Relaxed structures: P63/mmc Ta2AlC(0001) on I-42d AgGaSe2(103)

8 cells of Ta2AlC(0001) on 1 of AgGaSe2(103), with [11-20] along [010]; the film is strained by −1.1% and −2.5% in the plane and +1.7% along its normal. The learned potential PET-MAD placed the film on the substrate, for up to three pairs of terminations. DFT then relaxed up to 6 Å on each side of the interface, with the rest of the substrate held and the rest of the film rigid, and the same atoms of each slab alone.

The interface (16 Ag, 16 Al, 16 C, 16 Ga, 32 Se and 32 Ta atoms), relaxed in r2SCAN+rVV10:
128
Lattice="5.9815 0 0 -2.9908 10.5121 0 0 0 51.2" pbc="T T F"
Se -2.026 8.369 6.759
Se 4.456 4.086 7.227
Ag -0.163 9.803 7.509
Ag -0.578 6.463 7.824
Ga -0.436 2.608 8.562
Se 4.719 0.373 8.722
Ga 3.057 8.787 8.884
Ag 3.279 4.878 9.442
Se 1.507 6.953 9.395
Se 1.344 2.982 10.095
Ag 2.841 0.858 10.567
Se -1.526 9.169 10.838
Ga 0.045 7.377 11.267
Se -1.341 5.42 11.657
Ga 0 3.457 12.062
Se 4.486 1.624 12.548
Ag 2.991 9.989 12.841
Se 1.311 8 13.231
Ag 2.991 6.01 13.62
Se 1.495 3.863 13.914
Ga 2.991 2.03 14.4
Se 1.679 0.04 14.789
Ga 0 8.562 15.179
Se -1.495 6.73 15.664
Ag 0 4.583 15.958
Se 4.302 2.593 16.348
Ag 0 0.603 16.737
Se 1.495 8.968 17.031
Ga 2.991 7.135 17.517
Se 1.679 5.146 17.906
Ga 2.991 3.156 18.296
Se 1.495 1.323 18.781
Ag 0 9.688 19.075
Se -1.679 7.698 19.464
Ag 0 5.708 19.854
Se 4.486 3.561 20.148
Ga 0 1.729 20.633
Se 1.679 10.251 21.023
Ga 2.991 8.261 21.412
Se 1.495 6.428 21.898
Ag 2.991 4.281 22.192
Se 1.311 2.291 22.581
Ag 2.991 0.301 22.971
Se -1.495 8.667 23.265
Ga 0 6.834 23.75
Se -1.311 4.844 24.14
Ga 0 2.854 24.529
Se 4.486 1.021 25.015
Ag 2.991 9.387 25.308
Se 1.2 7.501 25.788
Ag 2.955 5.588 25.958
Se 1.585 3.354 26.276
Ga 2.921 1.426 26.812
Se -1.469 10.076 27.338
Ga -0.151 8.111 27.779
Ag 0.103 4.43 28.145
Se -1.708 6.286 28.172
Se 4.622 2.105 28.387
Ag 5.14 0.387 30.303
Ga 4.079 3.181 30.435
Se 1.555 3.82 30.517
Ga 3.786 6.436 30.513
Se 1.987 0.32 30.601
Se 0.646 7.95 30.551
Ta 3.528 4.652 32.545
Ta 0.564 9.899 32.489
Ta 2.046 2.038 32.568
Ta -0.89 7.291 32.628
Ta 2.08 7.289 32.612
Ta -2.436 9.943 32.593
Ta 5.016 2.01 32.7
Ta 0.559 4.67 32.681
C 2.051 0.278 33.85
C 5.037 0.272 33.881
C 0.551 2.932 33.873
C 3.532 2.919 33.887
C -0.957 5.547 33.886
C 2.05 5.543 33.888
C 0.577 8.187 33.871
C 3.569 8.178 33.857
Ta -0.938 9.053 35.145
Ta 0.563 1.168 35.154
Ta 3.54 1.163 35.156
Ta -0.953 3.806 35.165
Ta 2.045 3.799 35.173
Ta 0.552 6.434 35.167
Ta 3.544 6.428 35.15
Ta 2.059 9.051 35.15
Al 2.05 2.062 37.406
Al 5.041 2.062 37.406
Al 0.555 4.69 37.406
Al 3.546 4.69 37.406
Al -0.941 7.318 37.406
Al 2.05 7.318 37.406
Al -2.436 9.946 37.406
Al 0.555 9.946 37.406
Ta 0.554 1.177 39.658
Ta 3.545 1.177 39.658
Ta -0.941 3.805 39.658
Ta 2.05 3.805 39.658
Ta 0.554 6.432 39.658
Ta 3.545 6.432 39.658
Ta -0.941 9.061 39.658
Ta 2.05 9.061 39.658
C 2.051 0.297 40.95
C 5.041 0.297 40.95
C 0.555 2.925 40.95
C 3.546 2.925 40.95
C -0.94 5.553 40.95
C 2.05 5.553 40.95
C 0.555 8.181 40.95
C 3.546 8.181 40.95
Ta 2.049 2.043 42.225
Ta 5.04 2.043 42.225
Ta 0.553 4.671 42.225
Ta 3.544 4.671 42.225
Ta -0.942 7.3 42.225
Ta 2.049 7.3 42.225
Ta -2.437 9.928 42.225
Ta 0.553 9.928 42.225
Al 0.553 1.172 44.468
Al 3.544 1.172 44.468
Al -0.942 3.8 44.468
Al 2.049 3.8 44.468
Al 0.553 6.428 44.468
Al 3.544 6.428 44.468
Al -0.942 9.056 44.468
Al 2.049 9.056 44.468

The slab of I-42d AgGaSe2(103) alone (16 Ag, 16 Ga and 32 Se atoms), relaxed in r2SCAN+rVV10:
64
Lattice="5.9815 0 0 -2.9908 10.5121 0 0 0 38.4" pbc="T T F"
Se -2.026 8.369 6.759
Se 4.456 4.086 7.227
Ag -0.163 9.803 7.508
Ag -0.578 6.463 7.823
Ga -0.436 2.608 8.561
Se 4.719 0.373 8.721
Ga 3.057 8.787 8.883
Ag 3.279 4.878 9.441
Se 1.507 6.953 9.395
Se 1.344 2.982 10.095
Ag 2.841 0.858 10.567
Se -1.526 9.169 10.837
Ga 0.045 7.377 11.267
Se -1.341 5.42 11.656
Ga 0 3.457 12.062
Se 4.486 1.624 12.547
Ag 2.991 9.989 12.841
Se 1.311 8 13.23
Ag 2.991 6.01 13.62
Se 1.495 3.863 13.914
Ga 2.991 2.03 14.399
Se 1.679 0.04 14.789
Ga 0 8.562 15.178
Se -1.495 6.73 15.664
Ag 0 4.583 15.957
Se 4.302 2.593 16.347
Ag 0 0.603 16.737
Se 1.495 8.968 17.03
Ga 2.991 7.135 17.516
Se 1.679 5.146 17.905
Ga 2.991 3.156 18.295
Se 1.495 1.323 18.78
Ag 0 9.688 19.074
Se -1.679 7.698 19.464
Ag 0 5.708 19.853
Se 4.486 3.561 20.147
Ga 0 1.729 20.633
Se 1.679 10.251 21.022
Ga 2.991 8.261 21.412
Se 1.495 6.428 21.897
Ag 2.991 4.281 22.191
Se 1.311 2.291 22.581
Ag 2.991 0.301 22.97
Se -1.495 8.667 23.264
Ga 0 6.834 23.749
Se -1.311 4.844 24.139
Ga 0 2.854 24.529
Se 4.486 1.021 25.014
Ag 2.991 9.387 25.308
Se 1.317 7.395 25.695
Ag 3.01 5.403 26.148
Se 1.477 3.257 26.417
Ga 3.015 1.437 26.867
Se -1.348 9.978 27.25
Ga 0.035 8.066 27.642
Se -1.323 6.054 28.104
Ag 0.089 3.816 28.646
Se 4.274 1.883 28.859
Ga 2.668 6.321 29.309
Se 1.52 8.358 29.511
Ag -2.668 10.437 29.494
Ga 2.434 2.327 30.321
Se 1.702 4.613 30.591
Se 1.295 0.911 31.625

The strained slab of P63/mmc Ta2AlC(0001) alone (16 Al, 16 C and 32 Ta atoms), relaxed in r2SCAN+rVV10:
64
Lattice="5.9815 0 0 -2.9908 10.5121 0 0 0 25.6" pbc="T T F"
Ta 2.028 2.068 6.919
Ta 5.019 2.068 6.919
Ta 0.533 4.696 6.919
Ta 3.524 4.696 6.919
Ta -0.962 7.324 6.919
Ta 2.028 7.324 6.919
Ta -2.458 9.952 6.919
Ta 0.533 9.952 6.919
C 2.025 0.318 8.155
C 5.016 0.318 8.155
C 0.529 2.946 8.155
C 3.52 2.946 8.155
C -0.966 5.574 8.155
C 2.025 5.574 8.155
C 0.529 8.202 8.155
C 3.52 8.202 8.155
Ta 0.526 1.198 9.434
Ta 3.517 1.198 9.433
Ta -0.969 3.826 9.433
Ta 2.021 3.826 9.433
Ta 0.526 6.454 9.433
Ta 3.517 6.454 9.433
Ta -0.969 9.082 9.434
Ta 2.021 9.082 9.434
Al 2.023 2.09 11.686
Al 5.014 2.09 11.686
Al 0.528 4.718 11.686
Al 3.519 4.718 11.686
Al -0.968 7.346 11.686
Al 2.023 7.346 11.686
Al -2.463 9.974 11.686
Al 0.528 9.974 11.686
Ta 0.527 1.204 13.938
Ta 3.518 1.204 13.938
Ta -0.968 3.832 13.938
Ta 2.023 3.832 13.938
Ta 0.527 6.46 13.938
Ta 3.518 6.46 13.938
Ta -0.968 9.088 13.938
Ta 2.023 9.088 13.938
C 2.023 0.325 15.229
C 5.014 0.325 15.229
C 0.528 2.953 15.229
C 3.519 2.953 15.229
C -0.967 5.581 15.229
C 2.024 5.581 15.229
C 0.528 8.209 15.229
C 3.519 8.209 15.229
Ta 2.022 2.071 16.504
Ta 5.013 2.071 16.504
Ta 0.526 4.699 16.504
Ta 3.517 4.699 16.504
Ta -0.969 7.327 16.504
Ta 2.022 7.327 16.504
Ta -2.464 9.955 16.504
Ta 0.526 9.955 16.504
Al 0.526 1.2 18.748
Al 3.517 1.2 18.748
Al -0.969 3.828 18.748
Al 2.022 3.828 18.748
Al 0.526 6.456 18.748
Al 3.517 6.456 18.748
Al -0.969 9.084 18.748
Al 2.022 9.084 18.748

The interface (16 Ag, 16 Al, 16 C, 16 Ga, 32 Se and 32 Ta atoms), relaxed in r2SCAN+rVV10:
128
Lattice="5.9815 0 0 -2.9908 10.5121 0 0 0 51.2" pbc="T T F"
Se 1.321 9.375 6.644
Se 1.676 5.688 7.706
Ga 2.454 7.963 7.954
Se 1.501 1.928 8.773
Ag 0.335 10.357 8.793
Ga 2.653 3.962 8.965
Se -1.708 8.417 9.434
Ag 0.046 6.455 9.676
Se 4.632 4.233 10.201
Ga 0.023 2.232 10.636
Se 4.624 0.317 11.037
Ga 3.011 8.865 11.423
Se 1.475 7.037 11.869
Ag 2.985 4.894 12.168
Se 1.311 2.894 12.593
Ag 2.991 0.905 12.982
Se -1.495 9.27 13.276
Ga 0 7.437 13.761
Se -1.311 5.447 14.151
Ga 0 3.457 14.541
Se 4.486 1.624 15.026
Ag 2.991 9.989 15.32
Se 1.311 8 15.709
Ag 2.991 6.01 16.099
Se 1.495 3.863 16.393
Ga 2.991 2.03 16.878
Se 1.679 0.04 17.268
Ga 0 8.562 17.657
Se -1.495 6.73 18.143
Ag 0 4.583 18.436
Se 4.302 2.593 18.826
Ag 0 0.603 19.216
Se 1.495 8.968 19.509
Ga 2.991 7.135 19.995
Se 1.679 5.146 20.385
Ga 2.991 3.156 20.774
Se 1.495 1.323 21.26
Ag 0 9.688 21.553
Se -1.679 7.698 21.943
Ag 0 5.708 22.332
Se 4.486 3.561 22.626
Ga 0 1.729 23.112
Se 1.679 10.251 23.501
Ga 2.991 8.261 23.891
Se 1.495 6.428 24.376
Ag 2.991 4.281 24.67
Se 1.311 2.291 25.06
Ag 2.991 0.301 25.449
Se -1.495 8.667 25.743
Ga 0.039 6.835 26.253
Se 4.567 4.951 26.676
Ga -0.134 2.922 26.864
Se 4.52 1.017 27.503
Se 1.457 7.675 28.041
Ag -2.613 9.585 28.012
Se 1.546 3.524 28.379
Ag 3.192 5.863 28.816
Ga 3.101 1.877 29.32
Ag 4.899 0.147 30.34
Ag 0.568 4.715 30.468
Ga 1.479 8.028 30.476
Se 1.587 0.396 30.608
Se -1.147 7.383 30.641
Se 3.641 3.82 30.782
Ta 3.498 1.42 32.623
Ta 0.491 6.623 32.694
Ta 3.485 6.654 32.733
Ta -0.997 9.259 32.659
Ta 0.506 1.385 32.754
Ta -0.927 4.026 32.848
Ta 2.001 4.046 32.803
Ta 1.987 9.238 32.752
C 0.499 10.16 33.938
C 2.017 2.263 33.984
C 4.982 2.264 34.004
C 3.51 4.903 34.028
C -0.998 7.518 33.986
C 1.991 7.514 34.01
C -2.477 10.155 33.962
C 0.526 4.922 34.074
Ta 4.983 0.514 35.242
Ta 2.009 0.52 35.254
Ta 0.516 3.135 35.298
Ta 3.496 3.137 35.299
Ta -0.99 5.788 35.3
Ta 2.011 5.785 35.313
Ta 0.498 8.414 35.265
Ta 3.5 8.412 35.268
Al 0.509 1.41 37.532
Al 3.5 1.41 37.532
Al -0.986 4.038 37.532
Al 2.005 4.038 37.532
Al 0.509 6.666 37.532
Al 3.5 6.666 37.532
Al -0.986 9.294 37.532
Al 2.005 9.294 37.532
Ta 2.004 0.525 39.784
Ta 4.995 0.525 39.784
Ta 0.509 3.153 39.784
Ta 3.5 3.153 39.784
Ta -0.986 5.781 39.784
Ta 2.004 5.781 39.784
Ta 0.509 8.409 39.784
Ta 3.5 8.409 39.784
C 2.005 2.273 41.076
C 4.996 2.273 41.076
C 0.51 4.902 41.076
C 3.501 4.902 41.076
C -0.986 7.529 41.076
C 2.005 7.529 41.076
C -2.481 10.158 41.076
C 0.51 10.158 41.076
Ta 0.508 1.392 42.351
Ta 3.499 1.392 42.351
Ta -0.987 4.02 42.351
Ta 2.003 4.02 42.351
Ta 0.508 6.648 42.351
Ta 3.499 6.648 42.351
Ta -0.987 9.276 42.351
Ta 2.003 9.276 42.351
Al 2.003 0.52 44.594
Al 4.994 0.52 44.594
Al 0.508 3.148 44.594
Al 3.499 3.148 44.594
Al -0.988 5.776 44.594
Al 2.003 5.776 44.594
Al 0.508 8.404 44.594
Al 3.499 8.404 44.594

The slab of I-42d AgGaSe2(103) alone (16 Ag, 16 Ga and 32 Se atoms), relaxed in r2SCAN+rVV10:
64
Lattice="5.9815 0 0 -2.9908 10.5121 0 0 0 38.4" pbc="T T F"
Se 1.321 9.375 6.758
Se 1.676 5.688 7.82
Ga 2.454 7.963 8.068
Se 1.501 1.928 8.887
Ag 0.335 10.357 8.907
Ga 2.653 3.962 9.079
Se -1.708 8.417 9.548
Ag 0.046 6.455 9.79
Se 4.632 4.233 10.315
Ga 0.023 2.232 10.751
Se 4.624 0.317 11.151
Ga 3.011 8.865 11.537
Se 1.475 7.037 11.983
Ag 2.985 4.894 12.282
Se 1.311 2.894 12.707
Ag 2.991 0.905 13.096
Se -1.495 9.27 13.39
Ga 0 7.437 13.875
Se -1.311 5.447 14.265
Ga 0 3.457 14.655
Se 4.486 1.624 15.14
Ag 2.991 9.989 15.434
Se 1.311 8 15.823
Ag 2.991 6.01 16.213
Se 1.495 3.863 16.507
Ga 2.991 2.03 16.992
Se 1.679 0.04 17.382
Ga 0 8.562 17.771
Se -1.495 6.73 18.257
Ag 0 4.583 18.55
Se 4.302 2.593 18.94
Ag 0 0.603 19.33
Se 1.495 8.968 19.624
Ga 2.991 7.135 20.109
Se 1.679 5.146 20.498
Ga 2.991 3.156 20.888
Se 1.495 1.323 21.374
Ag 0 9.688 21.667
Se -1.679 7.698 22.057
Ag 0 5.708 22.447
Se 4.486 3.561 22.74
Ga 0 1.729 23.226
Se 1.679 10.251 23.615
Ga 2.991 8.261 24.005
Se 1.495 6.428 24.49
Ag 2.991 4.281 24.784
Se 1.311 2.291 25.174
Ag 2.991 0.301 25.563
Se -1.495 8.667 25.857
Ga 0.006 6.826 26.327
Se -1.335 4.867 26.745
Ga 0.045 2.908 27.136
Se 4.469 1.108 27.569
Ag 2.873 9.426 27.878
Se 1.347 7.299 28.305
Se 1.506 3.326 29.01
Ag 3.292 5.382 28.976
Ga 3.074 1.503 29.519
Se -1.231 9.913 29.712
Ga -0.433 7.667 29.828
Ag -0.586 3.826 30.565
Ag 5.831 0.464 30.9
Se -1.526 6.201 31.167
Se 3.975 1.913 31.638

The interface (16 Ag, 16 Al, 16 C, 16 Ga, 32 Se and 32 Ta atoms), relaxed in r2SCAN+rVV10:
128
Lattice="5.9815 0 0 -2.9908 10.5121 0 0 0 51.2" pbc="T T F"
Se -2.026 8.369 6.753
Se 4.456 4.086 7.221
Ag -0.163 9.803 7.502
Ag -0.578 6.463 7.817
Ga -0.436 2.608 8.555
Se 4.719 0.373 8.715
Ga 3.057 8.787 8.877
Ag 3.279 4.878 9.435
Se 1.507 6.953 9.389
Se 1.344 2.982 10.088
Ag 2.841 0.858 10.56
Se -1.526 9.169 10.831
Ga 0.045 7.377 11.261
Se -1.341 5.42 11.65
Ga 0 3.457 12.055
Se 4.486 1.624 12.541
Ag 2.991 9.989 12.835
Se 1.311 8 13.224
Ag 2.991 6.01 13.614
Se 1.495 3.863 13.908
Ga 2.991 2.03 14.393
Se 1.679 0.04 14.783
Ga 0 8.562 15.172
Se -1.495 6.73 15.658
Ag 0 4.583 15.951
Se 4.302 2.593 16.341
Ag 0 0.603 16.731
Se 1.495 8.968 17.024
Ga 2.991 7.135 17.51
Se 1.679 5.146 17.899
Ga 2.991 3.156 18.289
Se 1.495 1.323 18.774
Ag 0 9.688 19.068
Se -1.679 7.698 19.458
Ag 0 5.708 19.847
Se 4.486 3.561 20.141
Ga 0 1.729 20.627
Se 1.679 10.251 21.016
Ga 2.991 8.261 21.406
Se 1.495 6.428 21.891
Ag 2.991 4.281 22.185
Se 1.311 2.291 22.575
Ag 2.991 0.301 22.964
Se -1.495 8.667 23.258
Ga 0 6.834 23.743
Se -1.311 4.844 24.133
Ga 0 2.854 24.523
Se 4.486 1.021 25.008
Ag 2.991 9.387 25.302
Se 1.269 7.438 25.704
Ag 2.949 5.454 26.01
Se 1.539 3.278 26.348
Ga 2.926 1.348 26.829
Se -1.445 9.982 27.37
Ga -0.085 8.029 27.619
Se -1.617 6.197 28.094
Ag -0.03 4.152 28.308
Se 4.653 1.785 28.507
Se 1.137 8.154 29.722
Ga 3.071 6.649 30.13
Se 1.947 4.335 30.154
Ga 4.231 3.343 30.306
Ag 4.728 0.148 30.547
Se 1.718 0.553 30.823
Al -1.045 4.075 32.603
Al 1.856 4.169 32.609
Al 0.432 6.85 32.618
Al 3.469 6.856 32.585
Al 0.366 1.448 32.686
Al 3.389 1.456 32.654
Al -1.125 9.44 32.686
Al 1.884 9.384 32.714
Ta 0.397 3.24 34.799
Ta 3.383 3.244 34.796
Ta -1.092 5.875 34.792
Ta 1.905 5.889 34.78
Ta 3.387 8.509 34.839
Ta 1.895 0.617 34.909
Ta 4.88 0.617 34.911
Ta 0.393 8.513 34.852
C 1.895 2.388 36.117
C 4.884 2.389 36.118
C 0.407 4.999 36.075
C 3.393 4.998 36.076
C -1.095 7.62 36.111
C 1.894 7.623 36.113
C -2.593 10.25 36.15
C 0.401 10.251 36.157
Ta 0.402 1.506 37.402
Ta 3.392 1.506 37.406
Ta -1.09 4.138 37.37
Ta 1.901 4.141 37.37
Ta 0.404 6.744 37.389
Ta 3.393 6.744 37.384
Ta -1.094 9.364 37.412
Ta 1.898 9.363 37.416
Al 1.895 0.61 39.643
Al 4.886 0.61 39.643
Al 0.4 3.238 39.643
Al 3.39 3.238 39.643
Al -1.096 5.866 39.643
Al 1.895 5.866 39.643
Al 0.4 8.494 39.643
Al 3.391 8.494 39.643
Ta 0.403 1.494 41.88
Ta 3.393 1.494 41.88
Ta -1.093 4.122 41.88
Ta 1.898 4.122 41.88
Ta 0.403 6.75 41.88
Ta 3.394 6.75 41.88
Ta -1.093 9.378 41.88
Ta 1.898 9.378 41.88
C 1.9 2.375 43.179
C 4.891 2.375 43.179
C 0.405 5.003 43.179
C 3.396 5.003 43.179
C -1.091 7.631 43.179
C 1.9 7.631 43.179
C -2.586 10.259 43.179
C 0.405 10.259 43.179
Ta 1.9 0.622 44.476
Ta 4.89 0.622 44.476
Ta 0.404 3.25 44.476
Ta 3.395 3.25 44.476
Ta -1.091 5.878 44.476
Ta 1.9 5.878 44.476
Ta 0.404 8.506 44.476
Ta 3.395 8.506 44.476

The strained slab of P63/mmc Ta2AlC(0001) alone (16 Al, 16 C and 32 Ta atoms), relaxed in r2SCAN+rVV10:
64
Lattice="5.9815 0 0 -2.9908 10.5121 0 0 0 25.6" pbc="T T F"
Al 0.399 1.499 6.857
Al 3.39 1.499 6.858
Al -1.097 4.128 6.857
Al 1.894 4.128 6.857
Al 0.399 6.756 6.857
Al 3.39 6.756 6.858
Al -1.097 9.384 6.857
Al 1.895 9.383 6.857
Ta 1.894 0.62 9.108
Ta 4.885 0.62 9.108
Ta 0.399 3.248 9.107
Ta 3.39 3.248 9.107
Ta -1.096 5.876 9.108
Ta 1.894 5.876 9.108
Ta 0.399 8.504 9.107
Ta 3.39 8.504 9.108
C 1.892 2.368 10.387
C 4.883 2.368 10.387
C 0.397 4.996 10.387
C 3.388 4.996 10.387
C -1.099 7.624 10.387
C 1.892 7.624 10.387
C -2.594 10.252 10.387
C 0.397 10.252 10.387
Ta 0.397 1.49 11.67
Ta 3.388 1.49 11.67
Ta -1.099 4.118 11.67
Ta 1.892 4.118 11.669
Ta 0.397 6.746 11.67
Ta 3.388 6.746 11.67
Ta -1.099 9.374 11.67
Ta 1.892 9.374 11.67
Al 1.89 0.602 13.92
Al 4.881 0.602 13.92
Al 0.395 3.23 13.92
Al 3.385 3.23 13.92
Al -1.101 5.858 13.92
Al 1.89 5.858 13.92
Al 0.395 8.486 13.92
Al 3.385 8.486 13.92
Ta 0.398 1.486 16.158
Ta 3.388 1.486 16.158
Ta -1.098 4.114 16.158
Ta 1.893 4.114 16.158
Ta 0.398 6.742 16.158
Ta 3.388 6.742 16.158
Ta -1.098 9.37 16.158
Ta 1.893 9.37 16.158
C 1.895 2.368 17.457
C 4.886 2.368 17.457
C 0.4 4.996 17.457
C 3.39 4.996 17.457
C -1.096 7.624 17.457
C 1.895 7.624 17.457
C -2.591 10.252 17.457
C 0.4 10.252 17.457
Ta 1.895 0.615 18.754
Ta 4.885 0.615 18.754
Ta 0.399 3.243 18.754
Ta 3.39 3.243 18.754
Ta -1.096 5.871 18.754
Ta 1.895 5.871 18.754
Ta 0.399 8.499 18.754
Ta 3.39 8.499 18.754
